Relaxed surfaces of BaLaCuTe3 (Pnma)

Miller indices refer to the conventional cell with roughly a = 11.8 Å, b = 4.5 Å, c = 14.7 Å. A slab's termination, or an adsorbate's site, needn't be the most stable one. Unless it was free, the lattice is the bulk crystal's, which may come from another functional.

A (010) slab (8 Ba, 8 Cu, 8 La and 24 Te atoms), relaxed in r2SCAN+rVV10 with the first 24 atoms held:
48
Lattice="11.9271 0 0 0 14.762 0 0 0 22.58" pbc="T T F"
Te 3.099 2.666 10.16
La 6.137 3.542 10.16
La 0.174 3.839 10.16
Te 9.062 4.715 10.16
Ba 3.284 7.426 10.16
Te 10.84 8.876 10.16
Te 6.623 9.088 10.16
Cu 8.824 10.577 10.16
Cu 2.861 11.566 10.16
Te 0.659 13.055 10.16
Te 4.876 13.267 10.16
Ba 9.248 14.717 10.16
Ba 2.68 0.045 12.42
Te 7.051 1.495 12.42
Te 11.268 1.707 12.42
Cu 9.066 3.196 12.42
Cu 3.103 4.185 12.42
Te 5.304 5.674 12.42
Te 1.088 5.886 12.42
Ba 8.643 7.336 12.42
Te 2.865 10.047 12.42
La 11.753 10.923 12.42
La 5.79 11.22 12.42
Te 8.828 12.096 12.42
Te 2.983 10.389 7.722
Te 8.947 11.754 7.722
Ba 2.484 0.241 8.017
Te 11.342 1.661 7.961
Te 5.379 5.72 7.961
Ba 8.447 7.14 8.017
Te 6.965 1.388 8.068
Te 1.001 5.993 8.068
La 11.875 10.843 8.163
La 5.912 11.3 8.163
Cu 9.076 2.727 8.502
Cu 3.112 4.654 8.502
Cu 8.815 10.108 14.078
Cu 2.851 12.035 14.078
La 6.015 3.462 14.417
La 0.052 3.919 14.417
Te 10.926 8.769 14.512
Te 4.962 13.374 14.512
Ba 3.48 7.622 14.563
Te 6.548 9.042 14.619
Te 0.585 13.101 14.619
Ba 9.443 14.521 14.563
Te 2.98 3.008 14.858
Te 8.944 4.373 14.858

A (010) slab with O added as an adsorbate (8 Ba, 8 Cu, 8 La, 1 O and 24 Te atoms, net moment 0.7 μB), relaxed in r2SCAN+rVV10 with the first 24 atoms held:
49
Lattice="11.9271 0 0 0 14.762 0 0 0 22.58" pbc="T T F"
Te 2.983 10.389 6.472
Te 8.947 11.754 6.472
Te 11.342 1.661 6.711
Te 5.379 5.72 6.711
Ba 2.484 0.241 6.767
Te 6.965 1.388 6.818
Te 1.001 5.993 6.818
Ba 8.447 7.14 6.767
La 11.875 10.843 6.913
La 5.912 11.3 6.913
Cu 9.076 2.727 7.252
Cu 3.112 4.654 7.252
Te 3.099 2.666 8.91
La 6.137 3.542 8.91
La 0.174 3.839 8.91
Te 9.062 4.715 8.91
Ba 3.284 7.426 8.91
Te 10.84 8.876 8.91
Te 6.623 9.088 8.91
Cu 8.824 10.577 8.91
Cu 2.861 11.566 8.91
Te 0.659 13.055 8.91
Te 4.876 13.267 8.91
Ba 9.248 14.717 8.91
Te 1.092 5.964 11.141
Te 2.795 10.073 11.118
Te 8.765 12.103 11.145
Te 6.997 1.394 11.228
Te 11.283 1.787 11.259
Cu 9.013 3.111 11.301
Te 5.318 5.771 11.26
Ba 2.639 0.232 11.402
La 11.706 10.966 11.377
La 5.728 11.193 11.383
Ba 8.779 7.023 11.498
Cu 3.126 4.434 11.663
Cu 8.704 10.118 12.79
Cu 2.767 12.002 12.82
La 6.045 3.542 13.197
Ba 9.483 14.709 13.31
Te 6.547 8.934 13.388
Te 10.796 8.899 13.519
Te 0.58 13.101 13.515
Te 4.856 13.25 13.49
Te 3.116 2.761 13.639
Te 8.999 4.241 13.718
La 0.357 4.376 13.762
Ba 2.29 7.79 13.814
O 1.194 5.924 14.712

A (010) slab with O added as an adsorbate (8 Ba, 8 Cu, 8 La, 1 O and 24 Te atoms), relaxed in r2SCAN+rVV10 with the first 24 atoms held:
49
Lattice="11.9271 0 0 0 14.762 0 0 0 22.58" pbc="T T F"
Te 2.983 10.389 6.472
Te 8.947 11.754 6.472
Te 11.342 1.661 6.711
Te 5.379 5.72 6.711
Ba 2.484 0.241 6.767
Te 6.965 1.388 6.818
Te 1.001 5.993 6.818
Ba 8.447 7.14 6.767
La 11.875 10.843 6.913
La 5.912 11.3 6.913
Cu 9.076 2.727 7.252
Cu 3.112 4.654 7.252
Te 3.099 2.666 8.91
La 6.137 3.542 8.91
La 0.174 3.839 8.91
Te 9.062 4.715 8.91
Ba 3.284 7.426 8.91
Te 10.84 8.876 8.91
Te 6.623 9.088 8.91
Cu 8.824 10.577 8.91
Cu 2.861 11.566 8.91
Te 0.659 13.055 8.91
Te 4.876 13.267 8.91
Ba 9.248 14.717 8.91
Cu 8.986 3.138 10.939
Cu 3.222 4.214 10.981
Te 2.859 10.039 11.126
Te 5.302 5.733 11.236
Ba 8.448 7.255 11.211
Te 8.839 12.002 11.238
Te 7.036 1.518 11.374
Te 1.216 5.842 11.393
La 11.737 10.801 11.45
Ba 2.526 0.243 11.458
Te 11.229 1.986 11.463
La 5.767 11.266 11.46
O 8.779 4.904 12.529
Cu 2.775 11.973 12.824
Cu 8.836 9.981 12.895
La 7.007 3.922 13.32
Te 2.324 4.131 13.439
La 10.767 4.604 13.406
Ba 3.477 7.671 13.441
Te 10.856 8.407 13.352
Te 4.781 13.395 13.421
Te 0.555 13.01 13.506
Ba 9.444 14.67 13.517
Te 6.568 9.011 13.572
Te 9.103 2.83 15.367

A (010) slab with S added as an adsorbate (8 Ba, 8 Cu, 8 La, 1 S and 24 Te atoms), relaxed in r2SCAN+rVV10 with the first 24 atoms held:
49
Lattice="11.9271 0 0 0 14.762 0 0 0 22.58" pbc="T T F"
Te 2.983 10.389 6.472
Te 8.947 11.754 6.472
Te 11.342 1.661 6.711
Te 5.379 5.72 6.711
Ba 2.484 0.241 6.767
Te 6.965 1.388 6.818
Te 1.001 5.993 6.818
Ba 8.447 7.14 6.767
La 11.875 10.843 6.913
La 5.912 11.3 6.913
Cu 9.076 2.727 7.252
Cu 3.112 4.654 7.252
Te 3.099 2.666 8.91
La 6.137 3.542 8.91
La 0.174 3.839 8.91
Te 9.062 4.715 8.91
Ba 3.284 7.426 8.91
Te 10.84 8.876 8.91
Te 6.623 9.088 8.91
Cu 8.824 10.577 8.91
Cu 2.861 11.566 8.91
Te 0.659 13.055 8.91
Te 4.876 13.267 8.91
Ba 9.248 14.717 8.91
Te 0.962 6.186 11.088
Te 2.915 10.095 11.167
Te 8.887 12.035 11.183
Te 7.081 1.336 11.295
Te 5.221 5.6 11.328
La 5.838 11.276 11.286
Ba 2.56 0.208 11.383
La 11.764 10.771 11.425
Ba 8.413 7.117 11.451
Te 11.347 2.027 11.603
Cu 8.947 2.936 11.969
Cu 2.877 4.805 12.001
Cu 8.8 10.075 12.9
Cu 2.875 12.008 12.895
La 5.669 3.189 13.347
La 11.698 4.622 13.373
Ba 9.541 14.518 13.377
Ba 3.448 7.661 13.501
Te 10.809 8.59 13.457
Te 0.622 12.998 13.516
Te 6.482 9.28 13.589
Te 4.926 13.22 13.775
S 4.178 0.807 13.919
Te 8.564 4.44 13.979
Te 2.711 4.187 14.462

A (010) slab with S added as an adsorbate (8 Ba, 8 Cu, 8 La, 1 S and 24 Te atoms), relaxed in r2SCAN+rVV10 with the first 24 atoms held:
49
Lattice="11.9271 0 0 0 14.762 0 0 0 22.58" pbc="T T F"
Te 2.983 10.389 6.472
Te 8.947 11.754 6.472
Te 11.342 1.661 6.711
Te 5.379 5.72 6.711
Ba 2.484 0.241 6.767
Te 6.965 1.388 6.818
Te 1.001 5.993 6.818
Ba 8.447 7.14 6.767
La 11.875 10.843 6.913
La 5.912 11.3 6.913
Cu 9.076 2.727 7.252
Cu 3.112 4.654 7.252
Te 3.099 2.666 8.91
La 6.137 3.542 8.91
La 0.174 3.839 8.91
Te 9.062 4.715 8.91
Ba 3.284 7.426 8.91
Te 10.84 8.876 8.91
Te 6.623 9.088 8.91
Cu 8.824 10.577 8.91
Cu 2.861 11.566 8.91
Te 0.659 13.055 8.91
Te 4.876 13.267 8.91
Ba 9.248 14.717 8.91
Te 2.812 10.075 11.097
Te 8.754 12.048 11.125
Te 7.173 1.463 11.151
Te 1.068 6.005 11.337
Ba 2.601 0.165 11.443
Te 11.279 1.753 11.378
Te 5.267 5.546 11.444
Ba 8.578 7.123 11.43
La 11.668 10.867 11.391
La 5.689 11.386 11.615
Cu 9.078 2.942 11.928
Cu 3.006 4.477 12.002
Cu 8.758 10.133 12.864
Cu 2.592 11.844 12.962
Te 5.664 14.326 13.159
La 5.885 3.162 13.328
La 11.872 4.039 13.341
Ba 3.448 7.774 13.406
Ba 9.333 14.431 13.393
Te 10.808 8.752 13.463
Te 6.557 9.022 13.506
Te 0.495 13.098 13.514
Te 2.799 2.931 14.005
Te 8.773 4.294 14.033
S 4.467 12.275 14.028

A (010) slab with S added as an adsorbate (8 Ba, 8 Cu, 8 La, 1 S and 24 Te atoms, net moment 0.9 μB), relaxed in r2SCAN+rVV10 with the first 24 atoms held:
49
Lattice="11.9271 0 0 0 14.762 0 0 0 22.58" pbc="T T F"
Te 2.983 10.389 6.472
Te 8.947 11.754 6.472
Te 11.342 1.661 6.711
Te 5.379 5.72 6.711
Ba 2.484 0.241 6.767
Te 6.965 1.388 6.818
Te 1.001 5.993 6.818
Ba 8.447 7.14 6.767
La 11.875 10.843 6.913
La 5.912 11.3 6.913
Cu 9.076 2.727 7.252
Cu 3.112 4.654 7.252
Te 3.099 2.666 8.91
La 6.137 3.542 8.91
La 0.174 3.839 8.91
Te 9.062 4.715 8.91
Ba 3.284 7.426 8.91
Te 10.84 8.876 8.91
Te 6.623 9.088 8.91
Cu 8.824 10.577 8.91
Cu 2.861 11.566 8.91
Te 0.659 13.055 8.91
Te 4.876 13.267 8.91
Ba 9.248 14.717 8.91
Te 2.839 10.043 11.131
Te 8.796 12.073 11.144
Te 7.083 1.401 11.155
Te 1.039 6.025 11.196
Te 11.219 1.696 11.284
Cu 9.022 3.199 11.33
Cu 3.017 4.271 11.301
Te 5.307 5.568 11.291
Ba 8.553 7.192 11.376
La 11.702 10.903 11.393
La 5.761 11.254 11.399
Ba 2.659 0.354 11.455
Cu 8.734 10.14 12.848
Cu 2.751 12.015 12.757
La 0.027 3.972 13.197
Ba 3.524 7.481 13.324
Te 10.805 8.82 13.45
Te 8.977 4.618 13.529
Te 6.518 9.086 13.514
Te 0.631 13.135 13.463
Te 4.759 13.363 13.474
La 6.226 3.029 13.647
Ba 9.108 14.591 13.586
Te 2.957 3.128 13.688
S 7.32 1.342 15.242

A (010) slab (8 Ba, 8 Cu, 8 La and 24 Te atoms), relaxed in r2SCAN+rVV10 with the first 24 atoms held:
48
Lattice="11.9271 0 0 0 14.762 0 0 0 22.58" pbc="T T F"
Te 2.983 10.389 6.472
Te 8.947 11.754 6.472
Te 11.342 1.661 6.711
Te 5.379 5.72 6.711
Ba 2.484 0.241 6.767
Te 6.965 1.388 6.818
Te 1.001 5.993 6.818
Ba 8.447 7.14 6.767
La 11.875 10.843 6.913
La 5.912 11.3 6.913
Cu 9.076 2.727 7.252
Cu 3.112 4.654 7.252
Te 3.099 2.666 8.91
La 6.137 3.542 8.91
La 0.174 3.839 8.91
Te 9.062 4.715 8.91
Ba 3.284 7.426 8.91
Te 10.84 8.876 8.91
Te 6.623 9.088 8.91
Cu 8.824 10.577 8.91
Cu 2.861 11.566 8.91
Te 0.659 13.055 8.91
Te 4.876 13.267 8.91
Ba 9.248 14.717 8.91
Te 2.846 10.094 11.125
Te 8.81 12.049 11.128
Te 7.016 1.359 11.332
Te 1.051 6.027 11.324
Ba 2.659 0.232 11.44
Te 11.227 1.741 11.386
Te 5.266 5.649 11.38
Ba 8.627 7.154 11.433
La 11.725 10.871 11.413
La 5.762 11.273 11.414
Cu 8.986 2.844 11.984
Cu 3.027 4.557 11.997
Cu 8.776 10.139 12.88
Cu 2.815 11.999 12.88
La 5.941 3.372 13.317
La 11.9 4.025 13.316
Ba 3.439 7.808 13.423
Ba 9.405 14.339 13.423
Te 10.831 8.775 13.492
Te 6.553 9.068 13.524
Te 0.59 13.073 13.524
Te 4.867 13.366 13.494
Te 2.869 3.001 13.993
Te 8.83 4.408 13.976

A (010) slab (8 Ba, 8 Cu, 8 La and 24 Te atoms), relaxed in HSE06+D4 with the first 24 atoms held:
48
Lattice="11.9271 0 0 0 14.762 0 0 0 22.58" pbc="T T F"
Te 2.983 10.389 6.472
Te 8.947 11.754 6.472
Te 11.342 1.661 6.711
Te 5.379 5.72 6.711
Ba 2.484 0.241 6.767
Te 6.965 1.388 6.818
Te 1.001 5.993 6.818
Ba 8.447 7.14 6.767
La 11.875 10.843 6.913
La 5.912 11.3 6.913
Cu 9.076 2.727 7.252
Cu 3.112 4.654 7.252
Te 3.099 2.666 8.91
La 6.137 3.542 8.91
La 0.174 3.839 8.91
Te 9.062 4.715 8.91
Ba 3.284 7.426 8.91
Te 10.84 8.876 8.91
Te 6.623 9.088 8.91
Cu 8.824 10.577 8.91
Cu 2.861 11.566 8.91
Te 0.659 13.055 8.91
Te 4.876 13.267 8.91
Ba 9.248 14.717 8.91
Te 2.836 10.062 11.14
Te 8.8 12.081 11.14
Te 7.049 1.374 11.205
Te 1.086 6.007 11.205
Te 11.239 1.754 11.289
Cu 8.979 3.189 11.31
Cu 3.016 4.192 11.31
Te 5.275 5.627 11.289
Ba 2.64 0.224 11.376
Ba 8.604 7.157 11.376
La 11.717 10.882 11.382
La 5.753 11.261 11.382
Cu 8.777 10.112 12.87
Cu 2.813 12.031 12.87
La 5.951 3.337 13.177
La 11.915 4.044 13.177
Ba 3.447 7.668 13.319
Ba 9.411 14.475 13.319
Te 10.869 8.715 13.379
Te 6.512 9.018 13.436
Te 0.548 13.125 13.436
Te 4.905 13.428 13.379
Te 2.878 3.026 13.716
Te 8.842 4.355 13.716

A (010) slab with S added as an adsorbate (8 Ba, 8 Cu, 8 La, 1 S and 24 Te atoms), relaxed in HSE06+D4 with the first 24 atoms held:
49
Lattice="11.9271 0 0 0 14.762 0 0 0 22.58" pbc="T T F"
Te 2.983 10.389 6.472
Te 8.947 11.754 6.472
Te 11.342 1.661 6.711
Te 5.379 5.72 6.711
Ba 2.484 0.241 6.767
Te 6.965 1.388 6.818
Te 1.001 5.993 6.818
Ba 8.447 7.14 6.767
La 11.875 10.843 6.913
La 5.912 11.3 6.913
Cu 9.076 2.727 7.252
Cu 3.112 4.654 7.252
Te 3.099 2.666 8.91
La 6.137 3.542 8.91
La 0.174 3.839 8.91
Te 9.062 4.715 8.91
Ba 3.284 7.426 8.91
Te 10.84 8.876 8.91
Te 6.623 9.088 8.91
Cu 8.824 10.577 8.91
Cu 2.861 11.566 8.91
Te 0.659 13.055 8.91
Te 4.876 13.267 8.91
Ba 9.248 14.717 8.91
Te 0.986 6.162 11.003
Te 7.071 1.315 11.16
Te 5.247 5.585 11.242
Te 2.865 10.047 11.169
Te 8.836 12.064 11.193
Cu 8.919 3.206 11.268
Cu 2.882 4.354 11.288
La 5.795 11.231 11.255
Ba 2.534 0.255 11.39
Te 11.301 1.937 11.411
Ba 8.396 7.111 11.396
La 11.725 10.799 11.391
Cu 8.761 10.038 12.881
Cu 2.831 12.002 12.885
La 5.701 3.131 13.189
La 11.685 4.498 13.16
Ba 3.385 7.44 13.324
Te 10.819 8.539 13.323
Ba 9.489 14.61 13.284
Te 0.561 13.063 13.432
Te 6.409 9.164 13.464
Te 8.607 4.292 13.695
Te 4.961 13.187 13.708
S 4.251 0.756 13.842
Te 2.686 3.911 13.966

A (010) slab with S added as an adsorbate (8 Ba, 8 Cu, 8 La, 1 S and 24 Te atoms), relaxed in HSE06+D4 with the first 24 atoms held:
49
Lattice="11.9271 0 0 0 14.762 0 0 0 22.58" pbc="T T F"
Te 2.983 10.389 6.472
Te 8.947 11.754 6.472
Te 11.342 1.661 6.711
Te 5.379 5.72 6.711
Ba 2.484 0.241 6.767
Te 6.965 1.388 6.818
Te 1.001 5.993 6.818
Ba 8.447 7.14 6.767
La 11.875 10.843 6.913
La 5.912 11.3 6.913
Cu 9.076 2.727 7.252
Cu 3.112 4.654 7.252
Te 3.099 2.666 8.91
La 6.137 3.542 8.91
La 0.174 3.839 8.91
Te 9.062 4.715 8.91
Ba 3.284 7.426 8.91
Te 10.84 8.876 8.91
Te 6.623 9.088 8.91
Cu 8.824 10.577 8.91
Cu 2.861 11.566 8.91
Te 0.659 13.055 8.91
Te 4.876 13.267 8.91
Ba 9.248 14.717 8.91
Te 11.205 1.672 11.01
Te 5.458 5.788 11.105
Te 2.797 9.957 11.141
La 11.713 10.94 11.11
Cu 3.182 4.295 11.216
Te 8.785 12.161 11.155
Te 7.079 1.452 11.337
Cu 9.073 3.228 11.292
Te 1.051 5.877 11.331
Ba 8.72 7.218 11.302
La 5.696 11.265 11.391
Ba 2.607 0.556 11.908
Cu 8.753 10.29 12.941
Cu 2.613 11.797 12.952
La 6.276 3.682 13.165
Ba 3.486 7.357 13.295
La 0.174 3.478 13.388
Te 6.613 8.98 13.374
Ba 9.779 14.639 13.448
Te 4.617 13.215 13.504
Te 9.171 4.624 13.582
Te 3.316 3.642 13.887
Te 11.026 9.611 13.909
Te 0.317 12.158 14.037
S 0.452 0.996 14.302
